Relaxed structures from a DFT study of these cases:
- a Si dangling bond (backed by three Si, a centre of the Pb family) with added F near the interface of SiO2 on Si0.75Ge0.25(110) strained to Si
- a Si dangling bond (backed by three Si, a centre of the Pb family) near the interface of SiO2 on Si0.75Ge0.25(110) strained to Si

They can include metastable forms and reference structures, such as a clean host or a free molecule. Learned potentials proposed many of the starting structures, and made any amorphous part.

A periodic cell (FGe24H6O73Si128, net moment 1 μB), relaxed in r2SCAN:
232
Lattice="10.8886 0 0 0 11.5491 0 -0.1192 0.8476 31.2664" pbc="T T T"
Si 1.49 4.104 0.534
Si 1.468 0.328 0.585
Si 7.911 2.167 0.616
Si 7.947 6.075 0.619
Si 1.44 7.906 0.62
Si 2.705 9.888 0.648
Si 2.84 6.046 0.658
Si 6.617 0.218 0.837
Si 2.875 2.206 0.751
Si 6.656 4.137 0.818
Si 6.699 8.038 0.827
Si 8.061 9.939 0.787
Si 9.474 2.209 2.433
Si 0.002 4.124 2.442
Si 9.474 6.024 2.448
Si 10.871 0.31 2.473
Ge -0.006 7.951 2.539
Si 3.972 9.909 2.627
Si 9.523 9.928 2.602
Si 4.003 6.058 2.69
Si 5.327 0.253 2.763
Si 4.018 2.18 2.765
Ge 5.362 4.126 2.781
Ge 5.376 7.999 2.775
Si 8.124 2.21 4.431
Si 1.214 0.281 4.505
Si 1.27 4.162 4.475
Si 8.163 6.033 4.465
Si 6.763 0.295 4.6
Ge 2.598 2.202 4.631
Si 6.812 4.131 4.625
Si 2.653 6.049 4.587
Si 1.273 7.938 4.574
Ge 2.611 9.903 4.552
Ge 8.157 9.908 4.578
Si 6.802 7.948 4.656
Si 10.777 0.277 6.438
Ge 9.42 2.204 6.444
Si 9.447 6.06 6.435
Si 4.078 9.901 6.45
Ge -0.025 4.154 6.483
Si 4.071 6.041 6.488
Si 10.784 7.954 6.476
Si 5.446 0.266 6.551
Ge 4.065 2.214 6.576
Si 5.466 4.146 6.55
Si 5.42 7.968 6.564
Si 9.478 9.894 6.556
Si 2.478 9.88 8.138
Ge 1.253 0.333 8.385
Ge 8.126 6.061 8.43
Si 1.238 7.935 8.39
Si 6.793 0.265 8.481
Si 2.704 2.218 8.521
Si 8.128 2.19 8.465
Si 1.339 4.112 8.477
Si 6.77 4.101 8.497
Ge 2.72 6.061 8.46
Si 6.747 8.006 8.521
Si 8.146 9.897 8.496
F 3.261 9.856 9.614
Si 9.509 2.188 10.397
Si 0.005 4.089 10.413
Si 4.078 6.093 10.431
Ge 9.561 6.066 10.412
Si 0.034 8.031 10.425
Si 9.521 9.902 10.414
Si -0.016 11.81 10.429
Ge 5.497 0.343 10.486
Si 4.012 2.201 10.472
Ge 5.417 4.127 10.466
Si 5.527 7.907 10.525
Si 4.544 9.867 11.189
Si 2.699 2.184 12.412
Si 8.196 2.218 12.357
Si 1.338 4.1 12.362
Si 6.808 4.096 12.42
Ge 8.194 6.034 12.433
Ge 2.698 6.063 12.369
Si 1.329 8.018 12.416
Ge 8.188 9.903 12.4
Si 1.373 11.798 12.363
Si 6.845 11.869 12.447
Si 6.806 7.969 12.483
Si 2.716 9.893 12.603
Si 4.084 2.167 14.321
Ge 9.568 2.234 14.289
Si 5.452 4.069 14.343
Si 0.065 4.15 14.336
Si 5.447 11.82 14.343
Si 9.579 6.043 14.355
Ge 4.129 6.065 14.351
Si -0.003 7.974 14.371
Si 5.452 8.034 14.422
Si 9.517 9.864 14.387
Ge 0.044 11.782 14.357
Si 4.056 9.92 14.524
Si 1.502 4.094 16.189
Ge 8.103 6.044 16.225
Si 2.809 2.158 16.284
Ge 8.231 2.19 16.298
Si 6.762 4.083 16.285
Si 2.759 6.036 16.286
Si 8.106 9.907 16.276
Si 6.782 11.828 16.277
Ge 1.329 7.967 16.389
Si 6.723 8.012 16.411
Si 1.375 11.845 16.356
Si 2.723 9.919 16.485
Si 0.215 4.188 18.094
Si 9.54 5.931 18.082
Si 4.138 2.173 18.238
Si 9.692 2.32 18.212
Si 4.061 5.994 18.225
Si 9.435 9.964 18.191
Si 5.48 11.794 18.237
Si 5.462 4.105 18.255
Si 10.683 7.965 18.273
Si -0.008 11.805 18.284
Si 5.32 7.945 18.388
Si 4.028 9.973 18.453
H 3.208 2.163 19.408
O 8.656 2.748 19.426
O 8.628 5.499 19.394
O 1.066 4.336 19.516
O 6.408 4.102 19.614
O 3.117 5.999 19.575
O 8.548 10.095 19.582
O 0.909 11.568 19.633
O 6.471 11.744 19.554
O 6.139 7.667 19.815
O 3.194 10.278 19.856
Si 7.984 4.124 19.965
Si 1.933 5.343 20.449
Si 7.451 10.861 20.483
Si 0.299 7.923 20.554
Si 1.805 10.647 20.621
O 1.031 6.548 21.039
O 1.101 9.252 21.029
H 9.865 7.96 21.208
Si 6.128 8.194 21.337
O 6.662 9.722 21.322
O 8.273 4.131 21.53
O 8.117 11.89 21.534
O 2.54 4.515 21.683
O 4.642 8.217 22
O 1.964 11.473 21.989
O 7.002 7.217 22.311
O 3.138 2.106 22.611
O 4.99 3.991 22.597
Si 3.394 3.696 22.752
Si 7.732 0.839 23.024
O 6.641 2.021 23.029
Si 8.749 4.608 22.976
O 9.205 6.17 23.042
Si 2.116 0.993 23.186
O 9.999 3.731 23.47
Si 8.113 7.282 23.502
Si 6.115 3.42 23.629
Si 4.454 8.341 23.606
O 0.749 1.715 23.669
O 8.431 8.875 23.681
O 9.071 1.278 23.786
O 7.043 11.175 23.806
O 7.402 4.376 23.868
O 3.208 9.281 23.977
Si 10.241 2.301 24.194
O 4.131 6.867 24.217
O 5.825 8.937 24.247
O 2.961 4.071 24.278
Si 7.236 9.718 24.426
O 2.712 11.783 24.492
H 0.37 9.226 24.76
O 0.787 10.088 24.811
Si 2.387 10.267 24.968
O 5.36 3.274 25.067
O 7.815 6.857 25.058
Si 3.913 3.809 25.571
Si 3.619 6.703 25.749
O 10.139 2.542 25.801
O 2.014 6.961 25.845
O 7.58 9.924 25.993
O 10.291 7.16 26.101
O 9.075 4.89 26.336
O 4.018 5.243 26.326
Si 8.812 6.484 26.282
H 6.663 0.718 26.483
O 3.263 2.695 26.526
O 2.843 10.009 26.507
O 4.378 7.853 26.581
Si 0.804 7.036 26.912
Si 9.457 3.445 26.955
Si 6.749 10.903 27.001
O 5.283 10.295 27.192
Si 4.058 9.277 27.282
O 8.112 2.805 27.606
O 8.149 7.048 27.639
O 1.357 1.317 27.768
Si 2.634 2.286 27.942
O 0.868 5.756 27.87
O 0.995 8.308 27.876
O 10.454 3.59 28.226
O 7.45 10.899 28.459
O 9.842 12.042 28.525
O 2.157 3.631 28.718
O 9.659 9.441 28.687
O 3.714 1.482 28.846
Si 0.777 4.469 28.819
O 3.833 8.885 28.841
O 7.352 4.958 28.903
Si 0.516 12.136 28.934
Si 7.431 3.359 28.969
Si 7.417 6.556 28.984
Si 0.333 9.192 29.036
O 5.909 2.838 29.055
O 5.915 7.164 29.071
O 1.087 10.626 29.107
Si 8.915 10.826 29.082
Si 4.752 7.994 29.84
Si 4.784 2.066 29.907
O 8.285 2.919 30.288
O 8.309 6.975 30.285
O 0.635 1.348 30.363
O 0.532 4.886 30.363
O 0.448 8.52 30.5
O 3.774 6.977 30.642
O 8.863 10.915 30.691
O 5.501 0.908 30.775
H 3.514 10.753 30.763
O 3.988 3.06 30.906
O 5.491 9.01 30.857
H 5.57 5.034 30.962

A periodic cell (FGe24H6O73Si128, charge +1), relaxed in r2SCAN:
232
Lattice="10.8886 0 0 0 11.5491 0 -0.1192 0.8476 31.2664" pbc="T T T"
Si 1.531 4.101 0.52
Si 1.518 0.324 0.586
Si 7.958 2.161 0.6
Si 2.889 6.036 0.644
Si 7.987 6.077 0.61
Si 1.494 7.902 0.601
Si 2.92 2.207 0.747
Si 2.754 9.886 0.653
Si 6.656 0.219 0.822
Si 6.707 4.133 0.808
Si 6.734 8.035 0.82
Si 8.094 9.937 0.783
Si 9.532 2.204 2.414
Si 0.047 4.124 2.429
Si 9.522 6.024 2.44
Si 0.035 0.304 2.476
Ge 0.036 7.956 2.504
Si 4.018 9.911 2.643
Si 9.566 9.93 2.596
Si 4.057 6.046 2.675
Si 5.375 0.253 2.753
Si 4.066 2.182 2.765
Ge 5.428 4.12 2.781
Ge 5.418 7.997 2.771
Si 8.207 2.195 4.418
Si 1.256 0.276 4.516
Si 1.303 4.156 4.465
Si 8.226 6.042 4.47
Si 1.337 7.947 4.521
Si 6.827 0.305 4.575
Ge 2.636 2.2 4.625
Si 6.895 4.116 4.619
Si 2.693 6.038 4.56
Si 6.856 7.947 4.64
Ge 2.673 9.914 4.582
Ge 8.211 9.906 4.581
Si 4.159 6.013 6.42
Si 10.859 7.981 6.428
Si -0.024 0.253 6.484
Si 5.513 0.293 6.517
Ge 9.468 2.169 6.463
Ge -0.007 4.141 6.47
Si 5.522 4.115 6.518
Si 9.511 6.073 6.454
Si 5.468 7.973 6.534
Si 4.167 9.935 6.465
Ge 4.083 2.209 6.58
Si 9.525 9.903 6.573
Si 1.659 7.991 8.027
Ge 2.821 5.973 8.385
Ge 8.123 6.073 8.415
Si 2.851 9.948 8.399
Ge 1.337 0.259 8.453
Si 6.789 0.268 8.487
Si 2.7 2.218 8.529
Si 8.131 2.191 8.463
Si 1.326 4.109 8.463
Si 6.776 4.104 8.491
Si 6.739 8.006 8.516
Si 8.139 9.891 8.492
F 0.873 8.029 9.604
Si 9.486 2.187 10.392
Si -0.007 4.09 10.421
Si 4.055 6.098 10.428
Si -0.03 11.814 10.448
Ge 5.385 11.81 10.447
Si 3.994 2.201 10.473
Ge 5.399 4.129 10.461
Ge 9.444 5.998 10.46
Si 5.422 7.986 10.476
Si 4.013 9.846 10.461
Si 9.411 9.966 10.474
Si 10.576 8.018 10.901
Si 8.117 2.19 12.328
Si 2.663 2.188 12.41
Si 1.294 4.097 12.378
Si 6.729 4.067 12.446
Ge 2.638 6.065 12.359
Si 2.67 9.9 12.423
Si 1.319 11.81 12.384
Si 6.722 11.855 12.43
Ge 8.061 6.028 12.461
Si 6.7 7.988 12.458
Ge 8.09 9.917 12.463
Si 1.268 8.018 12.61
Si 4.007 2.171 14.343
Ge 9.486 2.217 14.274
Si -0.02 4.147 14.325
Ge 4.062 6.065 14.348
Si 5.381 4.062 14.369
Si 9.492 6.051 14.363
Si 5.387 8.032 14.416
Si 3.995 9.918 14.402
Si 9.453 9.874 14.428
Ge -0.012 11.785 14.376
Si 5.375 11.833 14.356
Si 10.81 7.975 14.513
Si 1.418 4.099 16.192
Ge 8.038 6.046 16.246
Si 2.735 2.166 16.301
Ge 8.171 2.195 16.296
Si 6.697 4.086 16.309
Si 2.698 6.029 16.294
Si 8.04 9.914 16.302
Si 6.72 11.833 16.283
Si 6.661 8.018 16.406
Si 2.68 9.923 16.402
Si 1.317 11.845 16.37
Ge 1.284 7.967 16.48
Si 0.155 4.197 18.116
Si 9.48 5.94 18.106
Si 9.635 2.323 18.213
Si 4.005 5.994 18.235
Si 9.378 9.963 18.209
Si 5.424 11.805 18.245
Si 4.069 2.176 18.255
Si 5.399 4.103 18.287
Si 10.627 7.97 18.337
Si -0.068 11.804 18.3
Si 5.267 7.947 18.386
Si 3.985 9.974 18.398
H 3.138 2.156 19.423
O 8.575 2.745 19.401
O 8.548 5.5 19.395
O 1.018 4.344 19.527
O 6.342 4.098 19.645
O 3.045 6.028 19.569
O 8.489 10.096 19.591
O 6.418 11.75 19.554
O 0.828 11.568 19.657
O 6.095 7.689 19.804
O 3.102 10.263 19.767
Si 7.924 4.118 19.977
Si 1.889 5.349 20.467
Si 7.399 10.873 20.493
Si 0.254 7.929 20.616
Si 1.764 10.646 20.614
O 0.981 6.542 21.071
O 1.078 9.254 21.057
H 9.83 7.985 21.282
Si 6.095 8.2 21.338
O 6.61 9.735 21.327
O 8.264 4.11 21.527
O 8.082 11.904 21.526
O 2.53 4.52 21.678
O 4.611 8.214 22
O 1.993 11.481 21.961
O 6.985 7.223 22.294
O 3.14 2.116 22.601
O 4.984 4.009 22.596
Si 3.39 3.707 22.753
Si 7.719 0.851 23.024
O 6.625 2.03 23.023
Si 8.744 4.607 22.97
O 9.19 6.172 23.011
Si 2.123 0.997 23.17
O 10.003 3.739 23.457
Si 8.104 7.287 23.484
O 0.745 1.71 23.633
Si 6.108 3.431 23.626
Si 4.443 8.344 23.609
O 8.418 8.881 23.656
O 9.065 1.294 23.769
O 7.04 11.185 23.81
O 7.399 4.382 23.864
O 3.195 9.278 23.985
Si 10.246 2.305 24.175
O 4.143 6.866 24.219
O 5.818 8.946 24.235
O 2.957 4.077 24.279
Si 7.231 9.722 24.417
O 2.713 11.786 24.475
H 0.353 9.252 24.846
O 0.786 10.108 24.831
O 7.831 6.863 25.045
Si 2.387 10.277 24.975
O 5.359 3.28 25.064
Si 3.914 3.815 25.57
O 10.162 2.544 25.783
Si 3.632 6.705 25.752
O 2.026 6.957 25.836
O 7.588 9.914 25.983
O 10.31 7.173 26.091
O 9.102 4.896 26.317
O 4.026 5.246 26.33
Si 8.834 6.49 26.265
H 6.7 0.717 26.492
O 3.269 2.697 26.523
O 2.862 10.028 26.51
O 4.386 7.86 26.582
Si 9.485 3.452 26.937
Si 0.822 7.043 26.904
Si 6.774 10.898 27
O 5.303 10.301 27.196
Si 4.075 9.287 27.28
O 8.141 2.813 27.591
O 8.177 7.05 27.627
O 1.378 1.324 27.78
Si 2.655 2.294 27.944
O 0.881 5.776 27.881
O 1.029 8.323 27.856
O 10.482 3.596 28.21
O 7.481 10.88 28.458
O 9.869 12.041 28.535
O 2.182 3.641 28.721
O 9.696 9.435 28.689
O 3.74 1.494 28.847
Si 0.799 4.477 28.813
O 3.86 8.893 28.843
O 7.394 4.963 28.913
Si 0.542 12.137 28.944
O 5.946 2.845 29.048
Si 7.468 3.363 28.957
Si 7.454 6.561 28.975
Si 0.373 9.194 29.026
O 5.952 7.169 29.063
O 1.121 10.63 29.118
Si 8.946 10.817 29.08
Si 4.787 7.996 29.828
Si 4.821 2.072 29.896
O 8.325 2.913 30.275
O 8.345 6.986 30.278
O 0.664 1.345 30.377
O 0.555 4.88 30.365
O 0.505 8.508 30.485
O 3.817 6.97 30.628
O 8.898 10.902 30.692
O 5.54 0.911 30.764
H 3.584 10.755 30.785
O 4.035 3.064 30.909
O 5.523 9.006 30.856
H 5.607 5.034 30.964

A periodic cell (FGe24H6O73Si128, charge +1), relaxed in r2SCAN:
232
Lattice="10.8886 0 0 0 11.5491 0 -0.1192 0.8476 31.2664" pbc="T T T"
Si 1.511 4.099 0.528
Si 1.493 0.325 0.601
Si 7.934 2.16 0.616
Si 7.969 6.078 0.617
Si 1.464 7.903 0.638
Si 2.862 6.041 0.662
Si 2.725 9.884 0.69
Si 6.638 0.212 0.835
Si 2.901 2.204 0.754
Si 6.685 4.135 0.82
Si 6.716 8.036 0.831
Si 8.079 9.934 0.79
Si 9.498 2.202 2.438
Si 0.02 4.12 2.437
Si 9.499 6.027 2.447
Si 0.008 0.303 2.491
Ge 0.018 7.954 2.559
Si 9.542 9.926 2.608
Si 4.027 6.053 2.697
Si 3.99 9.907 2.679
Si 5.353 0.246 2.765
Si 4.052 2.177 2.767
Ge 5.397 4.126 2.79
Ge 5.395 7.997 2.783
Si 8.153 2.201 4.44
Si 1.239 0.267 4.529
Si 1.3 4.146 4.459
Si 8.199 6.046 4.469
Si 6.785 0.292 4.6
Ge 2.622 2.19 4.622
Si 6.852 4.134 4.636
Si 2.663 6.046 4.584
Si 1.298 7.947 4.598
Ge 2.65 9.898 4.626
Ge 8.183 9.908 4.588
Si 6.823 7.95 4.661
Si 9.54 6.068 6.407
Si 5.455 0.267 6.542
Si 10.822 0.262 6.479
Ge 9.445 2.184 6.458
Ge 0 4.134 6.456
Si 5.47 4.144 6.536
Si 4.079 6.038 6.481
Si 10.857 7.989 6.536
Ge 4.072 2.213 6.573
Si 5.433 7.958 6.568
Si 4.091 9.906 6.558
Si 9.494 9.897 6.576
Ge 1.288 0.334 8.448
Ge 8.218 5.971 8.369
Ge 2.71 6.072 8.441
Si 6.859 7.894 8.448
Si 2.659 9.928 8.438
Si 6.76 0.254 8.485
Si 8.118 2.169 8.458
Si 2.697 2.257 8.511
Si 1.322 4.127 8.459
Si 6.775 4.086 8.471
Si 1.316 8.008 8.474
Si 8.132 9.881 8.508
Si 10.831 0.283 10.437
Ge 5.375 0.471 10.442
Si 9.47 2.195 10.391
Si 0.003 4.075 10.408
Ge 9.564 6.042 10.396
Si 4.023 6.085 10.428
Si 0.008 8.019 10.431
F 5.055 9.182 10.446
Si 9.507 9.899 10.412
Si 3.971 2.347 10.467
Ge 5.448 4.186 10.458
Si 5.755 7.58 10.48
Si 3.731 10.327 10.463
Si 8.125 2.173 12.326
Si 2.671 2.22 12.416
Si 1.306 4.12 12.369
Si 6.783 4.081 12.433
Ge 8.226 5.969 12.43
Ge 2.671 6.083 12.383
Si 1.287 8.029 12.409
Ge 8.145 9.885 12.373
Si 6.743 11.825 12.401
Si 1.293 11.862 12.379
Si 6.847 7.89 12.515
Si 2.637 9.943 12.477
Si 4.051 2.176 14.322
Ge 9.496 2.231 14.272
Si 0.024 4.138 14.331
Si 5.416 11.834 14.336
Si 5.424 4.072 14.351
Si 9.569 6.047 14.365
Ge 4.094 6.059 14.355
Si -0.031 7.992 14.371
Si 5.424 8.017 14.401
Si 4.042 9.925 14.396
Si 9.467 9.873 14.377
Ge -0.013 11.799 14.377
Si 1.465 4.086 16.185
Ge 8.074 6.057 16.221
Si 2.782 2.159 16.286
Ge 8.19 2.201 16.294
Si 6.731 4.097 16.292
Si 2.719 6.034 16.283
Si 8.074 9.912 16.272
Si 6.752 11.83 16.268
Ge 1.303 7.976 16.381
Si 6.687 8.023 16.401
Si 2.715 9.919 16.387
Si 1.351 11.844 16.351
Si 0.187 4.193 18.097
Si 9.516 5.942 18.079
Si 4.111 2.176 18.241
Si 9.662 2.326 18.202
Si 4.025 5.996 18.225
Si 9.409 9.966 18.185
Si 5.453 11.798 18.23
Si 5.431 4.113 18.265
Si 10.666 7.974 18.274
Si -0.038 11.808 18.281
Si 5.287 7.946 18.383
Si 4.005 9.974 18.396
H 3.179 2.16 19.408
O 8.613 2.753 19.399
O 8.594 5.506 19.377
O 1.042 4.338 19.512
O 6.448 11.74 19.538
O 6.379 4.114 19.619
O 3.077 6.012 19.566
O 8.522 10.099 19.57
O 0.853 11.58 19.643
O 6.107 7.676 19.803
O 3.122 10.271 19.763
Si 7.959 4.13 19.963
Si 1.907 5.344 20.454
Si 7.429 10.865 20.479
Si 0.277 7.928 20.562
Si 1.777 10.65 20.603
O 0.997 6.546 21.037
O 1.082 9.255 21.026
H 9.835 7.972 21.196
Si 6.111 8.194 21.336
O 6.639 9.725 21.309
O 8.278 4.128 21.517
O 8.097 11.899 21.521
O 2.527 4.519 21.679
O 4.627 8.217 21.998
O 1.989 11.474 21.961
O 6.997 7.219 22.297
O 3.13 2.111 22.596
O 4.979 3.999 22.589
Si 3.385 3.7 22.751
Si 7.721 0.845 23.017
O 6.63 2.028 23.014
Si 8.747 4.61 22.968
O 9.2 6.173 23.02
Si 2.115 0.991 23.17
O 9.997 3.732 23.46
Si 8.111 7.285 23.491
O 0.738 1.703 23.638
Si 6.107 3.426 23.62
Si 4.449 8.342 23.608
O 8.424 8.879 23.661
O 9.061 1.285 23.773
O 7.034 11.178 23.795
O 7.395 4.383 23.852
O 3.205 9.282 23.98
Si 10.239 2.299 24.181
O 4.134 6.867 24.218
O 5.825 8.936 24.238
O 2.953 4.069 24.277
Si 7.234 9.722 24.417
O 2.707 11.783 24.476
H 0.359 9.236 24.843
O 0.787 10.094 24.822
Si 2.387 10.27 24.973
O 5.357 3.278 25.058
O 7.832 6.86 25.05
Si 3.91 3.81 25.569
O 10.149 2.54 25.788
Si 3.625 6.705 25.753
O 2.021 6.969 25.847
O 7.588 9.925 25.981
O 10.303 7.172 26.112
O 9.093 4.893 26.33
O 4.017 5.243 26.325
Si 8.826 6.487 26.278
H 6.687 0.72 26.493
O 3.267 2.693 26.525
O 2.855 10.016 26.509
O 4.387 7.855 26.584
Si 9.475 3.446 26.947
Si 0.817 7.039 26.92
Si 6.767 10.9 27
O 5.298 10.297 27.192
Si 4.071 9.281 27.282
O 8.132 2.809 27.606
O 8.154 7.047 27.633
O 1.374 1.312 27.785
Si 2.651 2.283 27.946
O 0.885 5.755 27.872
O 1.02 8.303 27.895
O 10.475 3.586 28.218
O 7.472 10.882 28.458
O 9.863 12.035 28.541
O 2.176 3.627 28.727
O 9.684 9.431 28.699
O 3.737 1.483 28.847
Si 0.795 4.465 28.816
O 3.852 8.891 28.845
O 7.38 4.959 28.922
Si 7.457 3.359 28.971
Si 7.434 6.558 28.984
Si 0.536 12.13 28.951
O 5.935 2.839 29.063
O 5.93 7.16 29.079
Si 0.357 9.187 29.052
O 1.111 10.622 29.13
Si 8.935 10.816 29.086
Si 4.768 7.996 29.84
Si 4.807 2.064 29.905
O 8.31 2.914 30.293
O 8.327 6.986 30.285
O 0.655 1.34 30.383
O 0.549 4.88 30.364
O 0.469 8.521 30.522
O 3.79 6.98 30.646
O 8.879 10.903 30.697
O 5.522 0.904 30.776
H 3.564 10.748 30.828
O 4.012 3.055 30.912
O 5.507 9.007 30.865
H 5.586 5.033 30.975

A periodic cell (FGe24H6O73Si128, charge +1), relaxed in r2SCAN:
232
Lattice="10.8886 0 0 0 11.5491 0 -0.1192 0.8476 31.2664" pbc="T T T"
Si 1.488 4.1 0.528
Si 1.468 0.326 0.577
Si 7.907 2.162 0.61
Si 7.942 6.071 0.615
Si 1.438 7.902 0.612
Si 2.701 9.884 0.643
Si 2.873 2.203 0.744
Si 2.837 6.042 0.652
Si 6.614 0.213 0.834
Si 6.653 4.132 0.811
Si 6.695 8.034 0.823
Si 8.057 9.935 0.78
Si 9.472 2.205 2.427
Si -0.001 4.119 2.438
Si 9.472 6.02 2.441
Si 10.869 0.306 2.466
Ge -0.01 7.947 2.53
Si 3.97 9.905 2.623
Si 9.52 9.924 2.596
Si 3.998 6.053 2.686
Si 5.322 0.249 2.761
Si 4.014 2.176 2.76
Ge 5.357 4.121 2.773
Ge 5.371 7.994 2.773
Si 8.121 2.206 4.423
Si 1.209 0.281 4.499
Si 1.263 4.158 4.472
Si 8.157 6.027 4.454
Ge 2.602 9.899 4.545
Si 6.761 0.292 4.594
Ge 2.594 2.201 4.625
Si 6.807 4.127 4.615
Si 2.648 6.043 4.582
Si 1.268 7.93 4.565
Ge 8.153 9.904 4.569
Si 6.8 7.943 4.651
Si 10.768 0.276 6.428
Ge 9.408 2.2 6.441
Si 9.436 6.051 6.425
Si 4.093 9.898 6.435
Si 5.446 0.272 6.549
Si 5.467 4.143 6.542
Ge 10.857 4.149 6.483
Si 4.068 6.035 6.481
Si 10.77 7.943 6.459
Si 9.476 9.889 6.546
Ge 4.063 2.215 6.568
Si 5.423 7.957 6.562
Si 2.421 9.878 8.041
Ge 1.244 0.345 8.38
Ge 8.124 6.059 8.426
Si 1.222 7.919 8.373
Si 6.791 0.255 8.482
Si 2.71 2.219 8.516
Si 8.123 2.188 8.467
Si 1.335 4.109 8.477
Si 6.768 4.1 8.49
Ge 2.724 6.059 8.457
Si 6.753 8.012 8.52
Si 8.153 9.897 8.492
F 3.181 9.814 9.632
Si 9.507 2.182 10.395
Si 0.005 4.086 10.415
Si 4.069 6.092 10.442
Ge 9.563 6.067 10.403
Si 0.041 8.036 10.425
Si 9.52 9.899 10.413
Si -0.013 11.805 10.434
Ge 5.493 0.327 10.498
Si 4.005 2.199 10.477
Ge 5.419 4.126 10.458
Si 5.532 7.918 10.539
Si 4.353 9.863 10.938
Si 2.703 2.192 12.421
Si 8.186 2.214 12.352
Si 1.335 4.102 12.364
Si 6.8 4.095 12.419
Ge 8.192 6.031 12.418
Ge 2.701 6.059 12.38
Si 1.346 8.02 12.416
Ge 8.204 9.902 12.411
Si 1.384 11.805 12.367
Si 6.819 7.971 12.505
Si 6.846 11.857 12.465
Si 2.747 9.902 12.621
Si 4.086 2.175 14.33
Ge 9.564 2.227 14.287
Si 0.056 4.151 14.33
Si 9.576 6.055 14.345
Si 5.46 4.073 14.352
Ge 4.13 6.065 14.359
Si 0.008 7.982 14.372
Si 5.466 8.025 14.446
Si 9.523 9.867 14.4
Ge 0.051 11.782 14.361
Si 5.459 11.837 14.37
Si 4.087 9.924 14.543
Si 1.496 4.099 16.186
Ge 8.118 6.048 16.229
Si 2.811 2.167 16.291
Ge 8.243 2.197 16.307
Si 6.773 4.09 16.292
Si 2.76 6.037 16.293
Si 8.114 9.911 16.287
Si 6.797 11.835 16.295
Ge 1.335 7.971 16.394
Si 6.739 8.013 16.43
Si 1.379 11.854 16.36
Si 2.728 9.926 16.482
Si 0.223 4.193 18.104
Si 9.552 5.936 18.09
Si 4.142 2.181 18.245
Si 9.701 2.327 18.224
Si 4.065 5.997 18.232
Si 9.441 9.967 18.202
Si 5.485 11.802 18.249
Si 5.469 4.111 18.264
Si 10.693 7.971 18.283
Si -0.003 11.809 18.294
Si 5.327 7.945 18.4
Si 4.04 9.976 18.455
H 3.209 2.172 19.411
O 8.655 2.756 19.422
O 8.625 5.506 19.386
O 1.084 4.338 19.515
O 6.412 4.108 19.62
O 3.121 6.009 19.577
O 8.547 10.098 19.584
O 0.919 11.57 19.633
O 6.478 11.751 19.56
O 6.141 7.665 19.821
O 3.194 10.277 19.844
Si 7.989 4.132 19.974
Si 1.944 5.345 20.458
Si 7.454 10.864 20.494
Si 0.307 7.926 20.568
Si 1.814 10.65 20.628
O 1.034 6.547 21.041
O 1.111 9.255 21.032
H 9.868 7.965 21.208
Si 6.128 8.194 21.348
O 6.659 9.724 21.32
O 8.29 4.141 21.531
O 8.124 11.892 21.539
O 2.554 4.517 21.686
O 4.64 8.217 22.002
O 1.979 11.48 21.987
O 7.007 7.218 22.314
O 3.149 2.108 22.61
O 5 3.996 22.601
Si 3.406 3.698 22.759
Si 7.74 0.843 23.031
O 6.651 2.027 23.028
Si 8.759 4.614 22.984
O 9.211 6.177 23.046
Si 2.127 0.998 23.191
O 10.009 3.734 23.473
Si 8.116 7.286 23.509
Si 6.124 3.423 23.634
Si 4.45 8.343 23.609
O 0.758 1.719 23.666
O 8.429 8.879 23.685
O 9.081 1.281 23.786
O 7.046 11.179 23.808
O 7.41 4.38 23.87
O 3.203 9.281 23.976
Si 10.251 2.303 24.196
O 4.133 6.867 24.219
O 5.823 8.942 24.244
O 2.968 4.071 24.282
Si 7.233 9.722 24.431
O 2.72 11.783 24.493
H 0.351 9.247 24.804
O 0.784 10.103 24.806
Si 2.384 10.268 24.97
O 5.368 3.274 25.071
O 7.815 6.858 25.062
Si 3.92 3.81 25.577
O 10.146 2.542 25.802
Si 3.623 6.702 25.753
O 2.017 6.958 25.849
O 7.572 9.925 25.999
O 10.293 7.161 26.103
O 9.077 4.889 26.336
O 4.025 5.244 26.33
Si 8.815 6.482 26.283
H 6.658 0.722 26.489
O 3.268 2.697 26.532
O 2.836 10.005 26.508
O 4.382 7.855 26.583
Si 0.806 7.034 26.913
Si 9.459 3.443 26.954
Si 6.741 10.906 27.005
O 5.274 10.301 27.201
Si 4.054 9.277 27.283
O 8.112 2.804 27.603
O 8.15 7.045 27.641
O 1.356 1.316 27.767
Si 2.633 2.285 27.942
O 0.868 5.756 27.875
O 0.995 8.307 27.878
O 10.451 3.587 28.229
O 7.443 10.899 28.465
O 9.838 12.04 28.524
O 2.155 3.626 28.726
O 9.655 9.438 28.686
Si 0.775 4.466 28.818
O 3.828 8.881 28.843
O 3.708 1.479 28.852
O 7.352 4.954 28.913
Si 0.513 12.134 28.93
Si 7.431 3.355 28.965
Si 7.418 6.553 28.983
Si 0.329 9.19 29.032
O 5.911 2.832 29.057
O 5.916 7.16 29.076
O 1.083 10.625 29.113
Si 8.911 10.825 29.078
Si 4.749 7.989 29.837
Si 4.783 2.062 29.904
O 8.284 2.912 30.288
O 8.309 6.973 30.286
O 0.629 1.346 30.362
O 0.527 4.882 30.365
O 0.442 8.518 30.499
O 3.773 6.971 30.643
O 8.863 10.912 30.691
O 5.495 0.902 30.778
H 3.523 10.747 30.769
O 3.992 3.058 30.911
O 5.482 9.005 30.861
H 5.562 5.031 30.96
